Relaxed structures from a DFT study of N on O's site in amorphous In-Ga oxide (In:Ga = 2:1)

They can include metastable forms and reference structures, such as a clean host or a free molecule. Learned potentials proposed many of the starting structures, and made any amorphous part.

A periodic cell (Ga24In48NO107, charge -1), relaxed in HSE06:
180
Lattice="13.1928 0 0 0 13.1928 0 0 0 13.1928" pbc="T T T"
In 1.216 6.939 0.011
O 12.437 8.08 0.075
O 4.556 10.537 0.052
O 9.321 3.262 0.173
O 3.998 2.788 0.304
In 4.724 7.106 0.332
In 8.373 9.293 0.307
In 11.34 12.191 0.356
Ga 0.333 1.702 0.509
O 6.64 2.618 0.645
O 6.656 8.048 0.747
In 3.219 11.999 0.662
In 0.552 9.692 0.795
In 8.098 12.338 0.799
O 9.592 0.599 0.9
Ga 10.949 7.111 0.88
O 1.742 0.332 1.168
Ga 10.736 4.225 1.216
O 5.536 5.424 1.274
In 7.526 6.164 1.275
O 4.597 0.305 1.443
Ga 5.269 3.676 1.371
O 1.433 2.956 1.534
O 12.327 0.672 1.554
O 7.15 10.685 1.625
O 9.674 5.828 1.663
In 8.386 2.166 1.846
O 3.863 8.227 1.778
In 5.319 9.678 1.812
O 1.897 10.877 1.873
O 12.222 10.951 1.894
O 1.098 7.771 2.045
O 12.238 5.125 2.13
O 9.145 8.9 2.202
In 3.08 1.656 2.277
O 10.348 2.85 2.429
O 7.357 0.29 2.498
Ga 0.438 4.049 2.634
O 11.367 7.713 2.63
In 0.503 12.539 2.668
O 4.315 11.347 2.825
O 4.373 3.225 2.949
In 10.857 9.821 2.98
Ga 5.607 12.756 2.994
Ga 11.446 1.577 3.215
O 7.467 6.397 3.289
O 7.365 3.158 3.374
O 1.532 5.238 3.519
In 2.716 7.741 3.49
In 12.992 6.77 3.573
O 12.826 2.789 3.698
In 9.623 6.466 3.678
In 7.926 9.842 3.658
O 9.427 11.295 3.722
O 6.022 8.905 3.771
Ga 2.751 10.887 3.812
O 2.155 0.842 4.001
O 4.231 6.39 3.957
O 4.844 0.883 4.071
Ga 5.951 7.014 4.078
O 12.398 0.204 4.189
Ga 5.792 2.534 4.292
O 1.068 11.399 4.33
O 6.567 11.709 4.307
O 9.807 1.368 4.406
In 8.345 12.956 4.411
In 3.336 4.596 4.555
O 9.525 4.591 4.576
O 3.337 9.363 4.635
Ga 8.62 2.961 4.79
O 9.142 8.137 4.822
O 11.837 9.745 4.79
O 1.088 7.608 5.034
O 11.481 6.431 5.114
Ga 3.442 0.396 5.32
O 7.144 1.618 5.335
In 0.633 1.855 5.265
O 5.228 3.958 5.307
In 5.366 10.335 5.395
In 12.501 11.571 5.483
O 3.55 11.749 5.5
O 2.33 3.169 5.681
O 6.439 6.878 5.874
In 11.014 4.511 5.962
O 7.411 9.687 5.984
In 10.861 8.396 6.095
Ga 7.888 7.914 6.244
O 12.114 2.675 6.339
O 9.304 2.971 6.543
O 8.749 12.899 6.509
In 10.394 1.107 6.552
O 4.349 1.189 6.733
O 1.693 0.803 6.818
O 3.596 6.071 6.799
Ga 0.813 7.664 6.837
In 5.54 5.179 6.925
O 11.92 12.98 6.897
In 6.413 0.685 7.032
In 2.558 10.652 7.081
O 4.552 9.729 7.237
O 10.411 10.268 7.155
Ga 2.916 2.316 7.31
In 8.427 11.002 7.309
O 0.518 11.063 7.299
O 6.325 11.817 7.286
O 9.273 7.573 7.401
O 12.372 8.241 7.575
O 0.707 6.052 7.735
In 4.049 7.809 7.886
O 2.059 8.674 7.917
O 4.111 3.699 8.036
O 7.188 4.663 7.984
O 11.15 4.749 7.997
In 0.396 13.017 8.225
O 1.406 3.246 8.281
In 2.434 5.074 8.29
In 12.213 3.012 8.441
In 8.628 3.184 8.507
In 11.955 10.158 8.5
O 10.339 1.815 8.65
O 5.764 7.014 8.631
Ga 5.219 11.142 8.611
O 3.473 11.797 8.603
O 7.158 1.667 8.667
O 8.031 9.728 8.955
In 12.325 6.06 9.118
Ga 9.233 8.059 9.174
O 12.918 1.374 9.456
Ga 7.018 5.648 9.543
O 3.245 1.473 9.578
O 2.977 6.741 9.627
O 12.025 11.963 9.62
In 4.72 3.02 9.892
O 8.971 12.305 9.921
O 5.723 12.483 9.929
O 10.673 6.957 10.012
O 5.059 9.908 10.006
In 10.715 0.367 10.072
O 1.441 12.496 10.132
Ga 3.279 12.886 10.101
In 1.412 2.414 10.198
N 7.982 7.13 10.225
O 10.341 9.519 10.151
O 0.042 9.688 10.187
O 12.7 4.146 10.28
O 8.493 4.34 10.256
In 1.644 8.292 10.271
In 6.354 8.375 10.349
In 7.392 0.491 10.42
O 5.549 4.875 10.475
Ga 8.807 10.57 10.462
O 2.97 4.083 10.7
O 0.098 7.005 10.732
Ga 0.148 11.457 10.87
Ga 4.025 5.886 10.953
O 6.075 2.132 11.178
O 9.001 1.647 11.273
In 11.687 8.341 11.326
In 9.309 6.088 11.515
O 4.933 7.414 11.528
In 5.591 11.229 11.648
O 7.477 10.016 11.652
O 3.845 12.844 11.9
O 11.413 0.443 12.009
In 7.682 3.387 11.98
Ga 12.417 4.375 12.065
O 1.253 2.193 12.185
O 1.795 8.734 12.35
O 6.799 12.88 12.451
O 7.721 5.365 12.63
O 13.037 11.231 12.62
Ga 10.276 1.754 12.729
O 11.052 5.474 12.71
O 3.148 5.897 12.727
O 9.837 7.89 12.74
In 5.249 1.137 12.833
In 2.397 3.883 12.805
O 0.664 5.011 12.976
O 11.918 2.915 13.173
O 9.599 11.092 13.158
